Relaxed point defects in Al7BN8 (Cm)

Each is one defect in a periodic cell, named by the atoms that it adds and removes. Nearby atoms may have rearranged, and its site needn't be the most stable one. Unless it was free, the lattice is the bulk crystal's, which may come from another functional.

One interstitial Co atom (Al42B6CoN48, charge +3), loosely relaxed in r2SCAN:
97
Lattice="9.7652 0 0.0056 4.8826 -9.1364 0.0028 -0.0178 0 -10.5572" pbc="T T T"
Al -0.011 0.001 -10.556
N 12.914 -6.09 -10.539
N 8.004 -3.055 -10.462
Al 9.88 -3.046 -10.509
Al 5.015 -0.004 -10.545
Al 7.384 -7.701 -9.697
Al 12.272 -7.573 -9.658
Al 2.478 -4.606 -9.682
Al 7.375 -4.604 -9.666
N 5.497 -4.54 -9.656
Al 2.477 -1.505 -9.661
N 5.508 -7.628 -9.631
N 10.395 -7.599 -9.639
N 10.372 -4.606 -9.644
N 5.484 -1.558 -9.624
Al 7.358 -1.542 -9.638
N 10.361 -1.492 -9.618
N 7.971 -7.965 -7.86
Al 9.888 -7.665 -7.882
Al 4.968 -7.609 -7.874
N 7.97 -4.838 -7.882
Al 4.892 -4.586 -7.948
Al 9.851 -4.621 -7.874
Al 4.898 -1.464 -7.891
N 12.838 -7.443 -7.784
N 3.032 -4.697 -7.808
N 7.911 -1.565 -7.751
N 3.014 -1.462 -7.792
Al 9.86 -1.527 -7.847
Al 7.479 -6.444 -7.104
N 5.705 -9.127 -7.005
N 10.61 -6.123 -7.016
B 12.229 -6.094 -6.996
N 5.623 -6.014 -6.967
Al 2.465 -3.081 -6.988
N 10.384 -3.078 -7.01
N 5.769 -3 -6.952
B 2.464 -0.082 -7.014
N 5.557 -0.022 -6.977
Al 12.27 -9.03 -6.942
B 7.253 -2.513 -6.823
Co 6.82 -4.529 -6.256
N 7.841 -2.985 -5.451
N 7.856 -9.135 -5.401
N 12.738 -6.077 -5.4
Al 9.749 -9.115 -5.263
Al 4.841 -6.114 -5.251
Al 9.918 -6.071 -5.279
N 7.958 -6.015 -5.325
N 3.095 -3.049 -5.253
Al 9.792 -3.024 -5.288
Al 5.002 -9.131 -5.245
N 12.887 -9.122 -5.223
Al 4.924 -2.971 -5.184
N 5.619 -4.559 -4.462
N 5.49 -7.576 -4.357
Al 7.355 -7.595 -4.354
N 10.349 -7.608 -4.363
Al 2.462 -4.544 -4.358
Al 2.472 -1.548 -4.351
N 10.357 -1.542 -4.351
Al 12.244 -7.624 -4.335
N 10.318 -4.527 -4.347
N 5.482 -1.466 -4.327
Al 7.345 -1.413 -4.267
Al 7.497 -4.631 -4.124
Al 4.951 -7.631 -2.569
Al 9.848 -7.594 -2.568
Al 4.969 -4.563 -2.581
N 3.083 -4.508 -2.585
Al 9.843 -1.505 -2.558
N 12.803 -7.764 -2.507
N 7.93 -7.474 -2.539
Al 9.902 -4.566 -2.521
N 3.031 -1.658 -2.517
Al 4.944 -1.521 -2.546
N 7.933 -1.409 -2.48
N 7.985 -4.686 -2.399
N 5.735 -6.086 -1.761
N 5.554 -9.128 -1.71
Al 7.389 -9.135 -1.714
N 10.601 -9.132 -1.733
B 12.226 -9.123 -1.699
B 7.36 -6.127 -1.681
N 10.458 -6.096 -1.709
Al 12.294 -6.107 -1.707
N 5.558 -3.051 -1.731
B 2.444 -2.96 -1.678
N 10.613 -3.023 -1.711
Al 7.397 -3.028 -1.633
N 7.878 -6.144 -0.137
N 2.989 -3.044 -0.14
N 7.875 -0.003 -0.103
Al 5.032 -6.094 -0.003
Al 9.784 -6.108 -0.003
Al 4.885 -3.045 -0.017
N 3.161 -0.038 -0.007

One interstitial Co atom (Al42B6CoN48, charge +1, atomic moments summing to 1.9 μB), loosely relaxed in r2SCAN:
97
Lattice="9.7652 0 0.0056 4.8826 -9.1364 0.0028 -0.0178 0 -10.5572" pbc="T T T"
Al 9.889 -9.129 -10.542
Al 5.006 -6.115 -10.545
N 8.016 -3.055 -10.536
Al 7.365 -4.644 -9.768
Al 7.365 -1.466 -9.768
Al 7.378 -7.679 -9.653
Al 12.261 -7.568 -9.651
Al 2.529 -4.596 -9.705
N 10.44 -4.611 -9.72
Al 2.53 -1.516 -9.706
N 10.441 -1.499 -9.721
N 5.494 -7.654 -9.635
N 10.377 -7.591 -9.632
N 5.491 -4.551 -9.624
N 5.491 -1.556 -9.624
N 8.12 -4.911 -8.08
N 8.123 -1.198 -8.081
Al 9.985 -4.736 -7.951
Al 9.987 -1.374 -7.952
Al 9.831 -7.658 -7.86
Al 4.948 -7.588 -7.864
Al 4.909 -4.604 -7.857
Al 4.91 -1.506 -7.856
N 7.928 -7.837 -7.797
N 12.81 -7.412 -7.794
N 2.996 -4.668 -7.821
Co 8.171 -3.054 -7.827
N 2.998 -1.446 -7.823
N 10.265 -3.055 -7.08
N 5.747 -9.085 -6.995
B 7.347 -9.118 -6.985
Al 12.269 -9.039 -7.012
Al 7.386 -6.208 -7.015
N 10.628 -6.16 -6.991
N 5.547 -6.078 -6.994
B 12.229 -6.128 -6.984
Al 2.424 -3.056 -7.009
N 5.547 -0.031 -6.993
N 5.567 -3.055 -6.857
B 6.957 -3.056 -6.421
N 12.742 -6.092 -5.401
N 2.977 -0.021 -5.406
Al 4.863 -6.102 -5.279
N 7.981 -6.097 -5.273
Al 9.861 -6.109 -5.268
N 3.004 -3.056 -5.262
Al 9.708 -3.055 -5.28
Al 0.096 0 -5.275
Al 4.863 -0.009 -5.278
N 7.981 -0.014 -5.273
N 7.739 -3.056 -5.185
Al 4.835 -3.056 -5.115
N 5.483 -7.598 -4.374
Al 7.362 -7.61 -4.384
N 10.365 -7.648 -4.372
Al 12.244 -7.638 -4.381
Al 2.436 -4.565 -4.37
N 10.323 -4.553 -4.384
N 10.323 -1.556 -4.384
Al 2.436 -1.547 -4.37
Al 7.31 -4.69 -4.273
N 5.439 -4.611 -4.327
N 5.439 -1.499 -4.327
Al 7.311 -1.422 -4.273
N 12.792 -7.738 -2.555
Al 4.941 -7.628 -2.599
Al 9.825 -7.618 -2.597
N 7.911 -7.511 -2.557
Al 9.824 -4.597 -2.589
Al 9.825 -1.513 -2.589
N 7.91 -4.727 -2.498
Al 4.92 -4.577 -2.549
N 3.012 -4.448 -2.539
N 3.01 -1.664 -2.54
Al 4.919 -1.531 -2.549
N 7.912 -1.386 -2.498
B 2.449 -3.057 -1.753
N 10.579 -3.054 -1.774
N 5.543 -9.135 -1.749
B 12.226 -9.11 -1.732
N 5.7 -6.108 -1.743
B 7.344 -6.137 -1.735
N 10.425 -6.11 -1.746
Al 12.261 -6.105 -1.718
N 5.545 -3.054 -1.72
Al 7.385 -3.056 -1.716
Al 2.496 -0.007 -1.723
N 5.7 0 -1.743
N 12.753 -9.087 -0.199
N 7.87 -6.161 -0.201
N 3.019 -3.056 -0.167
Al 4.893 -9.133 -0.035
Al 9.775 -6.114 -0.032
N 12.928 -6.099 -0.002
Al 4.902 -3.054 -0.004
Al 9.932 -3.055 -0.014
N 3.163 -0.012 -0.007

One interstitial Co atom (Al42B6CoN48, charge -1), loosely relaxed in r2SCAN:
97
Lattice="9.7652 0 0.0056 4.8826 -9.1364 0.0028 -0.0178 0 -10.5572" pbc="T T T"
Al 4.897 -3.044 -10.55
N 8.029 -9.122 -10.541
Al 9.887 -9.107 -10.529
Al 5.005 -6.119 -10.534
Al 9.759 -6.074 -10.539
N 12.912 -6.105 -10.539
Al 9.943 -3.045 -10.528
Al -0.004 -0.014 -10.545
Al 2.562 -4.591 -9.66
Al 7.352 -4.609 -9.745
N 10.484 -4.591 -9.689
Al 2.56 -1.5 -9.658
Al 7.352 -1.485 -9.741
N 10.481 -1.498 -9.688
N 5.502 -7.648 -9.621
Al 7.389 -7.645 -9.63
N 10.384 -7.576 -9.617
Al 12.271 -7.58 -9.628
N 5.471 -4.558 -9.64
N 5.471 -1.531 -9.637
N 8.131 -5.004 -8.142
Co 7.948 -3.054 -8.067
N 8.127 -1.102 -8.131
Al 9.91 -4.593 -7.919
Al 9.909 -1.499 -7.917
N 7.934 -7.853 -7.775
Al 4.959 -7.614 -7.846
Al 9.84 -7.611 -7.842
N 12.817 -7.38 -7.773
N 3.068 -4.66 -7.796
Al 4.986 -4.574 -7.831
Al 4.985 -1.514 -7.828
N 3.069 -1.433 -7.796
N 5.756 -9.135 -7.002
N 10.449 -9.129 -6.977
Al 12.291 -9.029 -7.01
Al 7.409 -6.202 -7.015
N 5.567 -6.095 -6.981
N 10.64 -6.09 -6.998
B 12.245 -6.075 -6.993
Al 2.515 -3.047 -6.959
N 10.437 -3.046 -6.967
B 2.481 -0.019 -6.999
N 5.589 -3.043 -6.827
B 7.096 -3.049 -6.523
N 12.762 -6.073 -5.377
N 2.997 -0.02 -5.383
N 12.892 -9.134 -5.259
Al 4.885 -6.09 -5.271
N 8.009 -6.093 -5.264
Al 9.892 -6.082 -5.269
Al 9.728 -3.045 -5.273
Al 0.127 -0.008 -5.275
Al 4.886 0 -5.269
N 3.077 -3.045 -5.2
N 7.786 -3.045 -5.166
Al 4.911 -3.044 -5.114
N 5.502 -7.597 -4.365
Al 7.383 -7.602 -4.38
N 10.385 -7.628 -4.361
Al 12.265 -7.626 -4.376
Al 7.349 -4.658 -4.289
N 5.475 -4.612 -4.309
Al 2.466 -4.547 -4.346
N 10.354 -4.545 -4.347
Al 2.465 -1.544 -4.345
N 5.475 -1.478 -4.306
N 10.353 -1.544 -4.346
Al 7.35 -1.434 -4.287
Al 4.955 -7.626 -2.588
Al 9.839 -7.599 -2.584
N 7.926 -7.51 -2.553
Al 9.841 -4.585 -2.564
Al 9.843 -1.505 -2.563
N 12.807 -7.719 -2.548
N 7.927 -4.722 -2.499
Al 4.948 -4.572 -2.539
N 3.039 -4.444 -2.51
N 3.037 -1.647 -2.51
Al 4.948 -1.516 -2.537
N 7.929 -1.368 -2.496
N 5.551 -9.126 -1.716
Al 7.388 -9.131 -1.696
N 10.593 -9.117 -1.729
B 12.242 -9.104 -1.717
N 5.71 -6.106 -1.734
B 7.36 -6.126 -1.722
N 10.433 -6.099 -1.713
Al 12.27 -6.096 -1.694
B 2.47 -3.046 -1.717
N 5.568 -3.044 -1.712
Al 7.412 -3.046 -1.717
N 10.606 -3.044 -1.748
N 12.753 -9.092 -0.203
N 7.868 -6.137 -0.211
N 3.042 -3.045 -0.147
N 8.079 -3.045 -0.005

One interstitial Co atom (Al42B6CoN48, atomic moments summing to 1 μB), loosely relaxed in r2SCAN:
97
Lattice="9.7652 0 0.0056 4.8826 -9.1364 0.0028 -0.0178 0 -10.5572" pbc="T T T"
Al 9.903 -9.118 -10.527
Al 5.021 -6.108 -10.531
N 12.926 -6.093 -10.543
Al 4.907 -3.045 -10.541
N 8.041 -3.046 -10.517
Al 9.938 -3.046 -10.545
N 3.16 0.001 -10.548
Al 7.386 -4.653 -9.758
Al 7.386 -1.439 -9.756
Al 2.553 -4.589 -9.675
N 10.47 -4.597 -9.702
Al 2.553 -1.503 -9.675
N 10.47 -1.494 -9.702
Al 7.397 -7.663 -9.634
N 5.51 -7.645 -9.621
N 10.393 -7.581 -9.618
Al 12.279 -7.565 -9.631
N 5.508 -4.548 -9.616
N 5.507 -1.541 -9.614
N 8.135 -4.987 -8.122
N 8.135 -1.107 -8.12
Al 9.943 -4.685 -7.936
Co 8.03 -3.046 -7.942
Al 9.944 -1.406 -7.935
N 7.94 -7.847 -7.779
Al 4.962 -7.593 -7.848
Al 9.844 -7.634 -7.844
N 12.822 -7.383 -7.776
N 3.038 -4.655 -7.801
Al 4.958 -4.583 -7.827
Al 4.958 -1.507 -7.826
N 3.038 -1.437 -7.8
N 5.762 -9.103 -6.991
Al 12.289 -9.025 -7.003
Al 7.407 -6.204 -7.007
N 5.565 -6.084 -6.977
N 10.644 -6.122 -6.988
B 12.248 -6.091 -6.986
Al 2.447 -3.046 -6.984
N 10.307 -3.046 -7.045
B 2.483 -0.002 -6.991
N 5.565 -0.006 -6.976
N 5.607 -3.043 -6.839
B 7.071 -3.045 -6.453
N 12.761 -6.075 -5.382
N 2.995 -0.018 -5.387
Al 9.765 -9.135 -5.262
Al 4.883 -6.092 -5.266
N 8.003 -6.088 -5.258
Al 9.885 -6.09 -5.262
Al 9.709 -3.045 -5.275
Al 0.119 0.001 -5.267
N 8.003 -0.002 -5.258
N 3.044 -3.045 -5.237
Al 4.885 -3.045 -5.121
N 7.772 -3.045 -5.139
N 5.504 -7.594 -4.363
Al 7.383 -7.603 -4.377
N 10.386 -7.632 -4.36
Al 12.264 -7.625 -4.374
Al 2.462 -4.549 -4.353
N 10.35 -4.541 -4.365
Al 2.461 -1.542 -4.353
N 10.349 -1.548 -4.364
Al 7.337 -4.666 -4.268
N 5.463 -4.606 -4.311
N 5.462 -1.484 -4.31
Al 7.337 -1.425 -4.267
Al 4.96 -7.621 -2.588
Al 9.844 -7.605 -2.585
N 7.931 -7.508 -2.552
Al 9.845 -4.586 -2.575
Al 9.846 -1.504 -2.574
N 12.812 -7.722 -2.549
N 7.931 -4.72 -2.485
Al 4.946 -4.568 -2.537
N 3.037 -4.438 -2.518
N 3.035 -1.655 -2.518
Al 4.945 -1.522 -2.536
N 7.932 -1.372 -2.484
N 10.601 -3.045 -1.754
N 5.561 -9.126 -1.73
Al 7.397 -9.135 -1.704
N 10.598 -9.123 -1.728
B 12.248 -9.094 -1.722
N 5.716 -6.102 -1.732
B 7.366 -6.135 -1.726
N 10.444 -6.1 -1.728
Al 12.28 -6.094 -1.702
B 2.471 -3.047 -1.728
N 5.569 -3.045 -1.703
Al 7.41 -3.046 -1.703
N 12.769 -9.069 -0.207
N 7.886 -6.161 -0.212
N 3.044 -3.046 -0.147
Al 4.909 -9.133 -0.009
Al 9.792 -6.095 -0.007

One interstitial Co atom (Al42B6CoN48, charge +2, atomic moments summing to 2.8 μB), loosely relaxed in r2SCAN:
97
Lattice="9.7652 0 0.0056 4.8826 -9.1364 0.0028 -0.0178 0 -10.5572" pbc="T T T"
Al 4.872 -3.038 -10.55
Al -0.014 0.001 -10.552
Al 9.888 -9.135 -10.536
Al 5.017 -6.098 -10.544
N 12.917 -6.093 -10.532
N 8.005 -3.064 -10.47
Al 9.888 -3.054 -10.52
Al 7.385 -7.69 -9.688
Al 2.504 -4.6 -9.679
Al 7.39 -4.637 -9.702
N 10.412 -4.606 -9.669
Al 2.469 -1.513 -9.661
N 5.508 -7.635 -9.627
N 10.383 -7.589 -9.635
Al 12.263 -7.569 -9.647
N 5.507 -4.54 -9.635
N 5.481 -1.543 -9.616
Al 7.353 -1.544 -9.638
N 10.351 -1.499 -9.619
N 8.075 -5.025 -8.019
N 7.956 -7.993 -7.853
Al 4.963 -7.601 -7.867
Al 9.867 -7.644 -7.873
Al 9.897 -4.664 -7.904
Al 4.9 -4.581 -7.912
Al 4.877 -1.44 -7.881
N 12.834 -7.438 -7.786
N 3.032 -4.695 -7.799
N 2.991 -1.471 -7.795
N 7.895 -1.527 -7.752
Al 9.844 -1.534 -7.845
N 10.431 -9.131 -6.97
Al 7.455 -6.498 -7.042
N 10.638 -6.13 -6.998
B 12.239 -6.097 -6.98
N 5.614 -6.042 -6.973
Al 2.454 -3.085 -6.979
N 10.359 -3.097 -7.014
N 5.705 -2.916 -6.957
B 2.455 -0.102 -7.026
N 0.813 -0.003 -7.007
Al 12.26 -9 -6.933
B 7.191 -2.422 -6.795
Co 7.073 -4.377 -6.541
N 12.758 -6.073 -5.38
N 7.833 -2.918 -5.409
N 2.976 -0.013 -5.402
Al 9.754 -9.118 -5.257
N 8.001 -6.074 -5.297
Al 9.915 -6.084 -5.261
N 3.092 -3.046 -5.251
Al 9.781 -3.022 -5.275
Al 5.007 -9.124 -5.243
N 12.893 -9.101 -5.218
Al 4.875 -6.088 -5.247
Al 4.935 -2.995 -5.173
N 5.505 -7.576 -4.353
N 5.523 -4.564 -4.362
N 10.338 -4.528 -4.354
Al 2.476 -1.549 -4.351
Al 7.377 -7.607 -4.349
N 10.373 -7.621 -4.349
Al 12.257 -7.612 -4.327
Al 2.47 -4.534 -4.349
N 5.486 -1.469 -4.319
N 10.362 -1.537 -4.347
Al 7.353 -1.395 -4.261
Al 7.387 -4.664 -4.192
Al 4.958 -7.626 -2.567
Al 9.847 -7.601 -2.568
Al 4.949 -4.551 -2.554
Al 9.848 -1.509 -2.555
N 12.81 -7.744 -2.499
N 7.929 -7.499 -2.537
N 7.954 -4.687 -2.455
Al 9.867 -4.572 -2.548
N 3.042 -4.448 -2.529
N 3.036 -1.661 -2.523
Al 4.946 -1.524 -2.541
N 7.934 -1.393 -2.471
N 5.551 -9.131 -1.706
N 10.6 -9.13 -1.722
B 12.227 -9.124 -1.688
N 5.719 -6.088 -1.745
B 7.352 -6.136 -1.704
N 10.446 -6.094 -1.718
Al 12.281 -6.094 -1.693
B 2.46 -3.034 -1.713
N 5.556 -3.043 -1.704
Al 7.395 -3.034 -1.651
N 10.599 -3.037 -1.722
Al 2.505 -0.013 -1.713
N 7.877 -6.153 -0.185
N 2.998 -3.047 -0.131
N 7.871 0.001 -0.097
Al 9.78 -6.101 -0.01
N 3.152 -0.039 0.001

One interstitial Be atom (Al42B6BeN48, charge +2), loosely relaxed in r2SCAN:
97
Lattice="9.7652 0 0.0056 4.8826 -9.1364 0.0028 -0.0178 0 -10.5572" pbc="T T T"
Al 4.866 -9.125 -10.552
Al 9.892 -9.133 -10.529
Al 5.042 -6.097 -10.528
N 12.939 -6.11 -10.535
N 8.024 -3.065 -10.507
Al 9.903 -3.063 -10.544
Al 4.891 -3.047 -10.546
N 3.137 -0.014 -10.537
Al 7.386 -7.665 -9.652
Al 2.563 -4.598 -9.704
Al 7.417 -4.602 -9.673
N 10.474 -4.619 -9.729
Al 7.341 -1.579 -9.657
Al 2.478 -1.501 -9.679
N 5.51 -7.645 -9.621
N 10.377 -7.585 -9.618
Al 12.265 -7.575 -9.635
N 5.524 -4.537 -9.601
N 5.475 -1.546 -9.607
N 10.352 -1.503 -9.632
Al 10.074 -4.792 -7.983
N 8.185 -4.743 -7.96
Al 9.823 -7.661 -7.851
Al 4.981 -7.573 -7.854
Al 4.839 -1.459 -7.877
Al 9.928 -1.462 -7.864
N 7.912 -7.809 -7.785
N 12.837 -7.49 -7.782
N 3.015 -4.674 -7.81
Al 4.946 -4.562 -7.845
N 2.944 -1.421 -7.798
N 7.868 -1.719 -7.71
Be 8.582 -3.355 -7.208
N 5.689 -9.113 -6.982
B 7.328 -9.127 -6.985
N 10.663 -6.189 -6.971
N 5.574 -6.053 -6.989
Al 7.423 -6.147 -7.002
Al 2.449 -3.069 -6.989
N 10.268 -3.116 -7.025
N 5.539 -0.023 -6.984
Al 12.253 -9.061 -6.938
B 12.248 -6.167 -6.941
N 5.597 -2.942 -6.937
B 6.977 -2.552 -6.703
N 7.828 -3.005 -5.489
N 12.769 -6.1 -5.383
N 2.976 -0.006 -5.399
Al 4.899 -6.085 -5.269
N 8.02 -6.084 -5.263
N 3.04 -3.045 -5.254
Al 4.872 0 -5.259
Al 5.001 -9.108 -5.23
N 12.891 -9.131 -5.23
Al 9.891 -6.11 -5.244
Al 4.895 -3.037 -5.171
Al 9.82 -3.031 -5.191
Al 7.383 -7.58 -4.361
N 5.481 -4.573 -4.351
Al 7.348 -4.625 -4.358
N 10.365 -4.553 -4.356
N 5.503 -7.575 -4.344
N 10.386 -7.648 -4.347
Al 12.264 -7.636 -4.328
Al 2.486 -4.559 -4.346
Al 2.479 -1.531 -4.345
N 5.489 -1.503 -4.332
N 10.362 -1.524 -4.341
Al 7.358 -1.424 -4.278
Al 4.967 -7.623 -2.562
Al 9.843 -7.614 -2.574
Al 4.965 -4.561 -2.555
Al 9.843 -4.587 -2.566
N 12.815 -7.758 -2.497
N 7.929 -7.495 -2.529
N 7.932 -4.682 -2.539
N 3.049 -4.45 -2.521
N 3.042 -1.652 -2.523
Al 4.954 -1.535 -2.543
Al 9.848 -1.508 -2.545
N 7.936 -1.407 -2.489
N 5.555 -9.134 -1.701
Al 7.395 -9.135 -1.701
B 12.223 -9.127 -1.693
N 5.726 -6.092 -1.733
B 7.35 -6.124 -1.723
N 10.448 -6.105 -1.735
Al 12.286 -6.102 -1.692
Al 7.399 -3.062 -1.686
B 2.471 -3.048 -1.729
N 5.561 -3.048 -1.699
N 10.603 -3.046 -1.741
N 5.721 -0.001 -1.722
N 7.886 -6.123 -0.164
N 3.016 -3.036 -0.139
N 7.867 -0.013 -0.084
Al 9.787 -6.114 -0.032

One interstitial Be atom (Al42B6BeN48), loosely relaxed in r2SCAN:
97
Lattice="9.7652 0 0.0056 4.8826 -9.1364 0.0028 -0.0178 0 -10.5572" pbc="T T T"
Al 9.915 -9.127 -10.537
Al 14.6 -9.128 -10.522
Al 5.038 -6.094 -10.529
N 12.938 -6.123 -10.543
Al 4.918 -3.022 -10.543
N 8.022 -3.016 -10.501
Al 9.904 -3.046 -10.547
N 3.149 -0.002 -10.542
N 10.493 -4.608 -9.757
Al 2.579 -4.588 -9.723
Al 7.423 -4.585 -9.695
Al 2.489 -1.49 -9.662
Al 7.395 -7.656 -9.647
N 5.522 -7.631 -9.63
N 10.398 -7.578 -9.625
Al 12.312 -7.636 -9.6
N 5.527 -4.531 -9.607
N 5.505 -1.53 -9.613
Al 7.406 -1.451 -9.585
N 10.378 -1.512 -9.643
N 8.236 -4.852 -8.032
Al 10.128 -4.781 -7.996
Al 9.856 -7.655 -7.852
Al 4.927 -7.617 -7.866
Al 4.893 -1.479 -7.865
Al 9.721 -1.343 -7.916
N 7.939 -7.817 -7.786
N 2.99 -4.585 -7.833
Al 4.92 -4.563 -7.842
N 2.992 -1.395 -7.8
N 12.813 -7.29 -7.731
N 7.793 -2.019 -7.686
Be 8.555 -3.415 -7.391
Al 12.363 -9.062 -7.152
N 10.227 -3.077 -7.063
N 5.748 -9.116 -6.98
B 7.356 -9.134 -7.001
Al 7.422 -6.168 -7.019
N 10.653 -6.161 -6.954
N 5.571 -6.068 -7.007
Al 2.408 -3.001 -7.003
N 5.601 -0.023 -7.016
B 12.242 -6.108 -6.925
N 5.548 -2.996 -6.901
B 6.985 -2.694 -6.653
N 12.769 -6.051 -5.37
N 3.012 0.001 -5.399
Al 4.999 -9.11 -5.264
Al 9.794 -9.133 -5.294
Al 4.898 -6.08 -5.282
N 8.001 -6.073 -5.263
Al 9.873 -6.089 -5.251
N 3.014 -3.026 -5.256
N 7.797 -3.028 -5.341
N 8.008 0.001 -5.328
Al 4.869 -3.035 -5.168
Al 9.757 -3.023 -5.227
N 5.507 -7.578 -4.36
Al 7.386 -7.585 -4.377
N 10.388 -7.633 -4.374
Al 12.27 -7.632 -4.407
N 10.349 -4.534 -4.36
Al 2.472 -1.515 -4.355
N 10.359 -1.52 -4.356
N 5.462 -4.576 -4.338
Al 7.335 -4.613 -4.331
Al 2.466 -4.534 -4.345
N 5.475 -1.494 -4.342
Al 7.354 -1.427 -4.333
N 12.815 -7.728 -2.576
Al 4.963 -7.616 -2.58
Al 9.847 -7.606 -2.6
Al 4.955 -4.554 -2.551
Al 9.839 -4.574 -2.57
Al 4.95 -1.522 -2.56
Al 9.839 -1.489 -2.563
N 7.931 -7.491 -2.545
N 7.926 -4.681 -2.515
N 3.039 -4.431 -2.518
N 3.036 -1.64 -2.529
N 7.928 -1.387 -2.539
N 10.583 -9.125 -1.752
B 12.232 -9.119 -1.751
N 10.447 -6.098 -1.75
N 10.598 -3.031 -1.75
N 5.549 -9.122 -1.699
Al 7.389 -9.123 -1.698
N 5.722 -6.084 -1.736
B 7.359 -6.105 -1.724
Al 12.289 -6.109 -1.706
B 2.475 -3.033 -1.728
N 5.562 -3.034 -1.71
Al 7.403 -3.02 -1.685
N 12.734 -9.116 -0.251
N 7.894 -6.115 -0.186
N 3.037 -3.02 -0.151
Al 9.801 -6.11 -0.034

One interstitial Be atom (Al42B6BeN48, charge -2), loosely relaxed in r2SCAN:
97
Lattice="9.7652 0 0.0056 4.8826 -9.1364 0.0028 -0.0178 0 -10.5572" pbc="T T T"
Al 9.875 -9.099 -10.507
Al 5.016 -6.061 -10.549
Al 9.714 -6.069 -10.475
N 12.902 -6.067 -10.518
Al 9.866 -3.053 -10.543
Al 4.88 -3.043 -10.539
N 7.994 -3.048 -10.507
N 5.485 -7.614 -9.678
Al 2.451 -1.497 -9.743
N 10.331 -1.497 -9.663
N 10.402 -7.585 -9.603
Al 12.272 -7.562 -9.62
Al 7.396 -7.535 -9.65
Al 2.5 -4.583 -9.62
Al 7.413 -4.598 -9.572
N 10.393 -4.555 -9.622
N 5.514 -4.529 -9.637
N 5.461 -1.525 -9.631
Al 7.337 -1.542 -9.647
N 7.646 -8.142 -7.893
Al 5.001 -7.611 -7.883
Al 9.724 -4.662 -7.856
N 2.955 -1.574 -7.928
Al 9.702 -1.626 -7.895
Al 4.885 -1.491 -7.858
N 12.849 -7.477 -7.79
Al 9.757 -7.319 -7.841
N 3.129 -4.688 -7.8
Al 5.038 -4.573 -7.844
N 7.817 -1.559 -7.802
N 7.835 -4.217 -7.717
B 2.146 -0.27 -7.557
Al 7.573 -6.12 -7.134
N 0.686 -0.132 -7.079
Al 12.182 -9.055 -6.977
N 5.645 -6.111 -7.022
N 10.815 -6.004 -6.963
B 12.333 -6.03 -6.976
Al 2.453 -3.12 -6.998
N 10.375 -3.096 -7.018
N 5.656 -2.983 -6.989
B 7.293 -2.961 -6.994
N 10.258 -9.075 -6.94
Be 8.4 -8.488 -6.538
N 12.876 -6.046 -5.371
N 7.878 -2.965 -5.37
Al 4.993 -6.065 -5.303
Al 9.86 -6.12 -5.332
N 3.115 -3.001 -5.262
Al 9.773 -3.049 -5.286
Al 0.123 -0.005 -5.289
N 12.873 -9.093 -5.246
N 7.969 -6.016 -5.221
Al 4.994 -3.003 -5.247
Al 9.927 -9.091 -5.075
N 8.07 -9.06 -5.005
N 5.518 -7.597 -4.37
N 10.391 -4.553 -4.371
Al 2.51 -4.526 -4.379
N 5.506 -4.542 -4.36
Al 7.382 -4.517 -4.379
N 10.394 -1.531 -4.36
Al 12.339 -7.563 -4.345
Al 7.404 -7.495 -4.287
N 10.485 -7.541 -4.284
Al 2.522 -1.513 -4.328
N 5.563 -1.514 -4.291
Al 7.425 -1.466 -4.329
Al 4.974 -7.6 -2.584
Al 9.85 -4.57 -2.591
Al 4.963 -4.53 -2.589
Al 9.865 -1.495 -2.575
N 12.836 -7.71 -2.492
Al 9.863 -7.542 -2.54
N 7.94 -7.415 -2.487
N 7.938 -4.628 -2.549
N 3.048 -4.426 -2.53
N 3.049 -1.654 -2.491
Al 4.966 -1.519 -2.539
N 7.951 -1.366 -2.488
N 5.702 -6.058 -1.768
N 5.567 -9.113 -1.729
Al 7.409 -9.092 -1.716
N 10.597 -9.107 -1.717
B 12.242 -9.112 -1.693
B 7.369 -6.051 -1.742
Al 12.274 -6.061 -1.677
N 10.436 -6.047 -1.656
B 2.476 -3.039 -1.717
N 5.558 -3.031 -1.697
Al 7.4 -3.033 -1.681
N 10.596 -3.032 -1.74
N 7.853 -6.04 -0.254
N 2.997 -3.051 -0.155
N 12.755 -9.122 -0.119
Al 4.889 -9.113 -0.01
N 8.025 -9.1 0.002
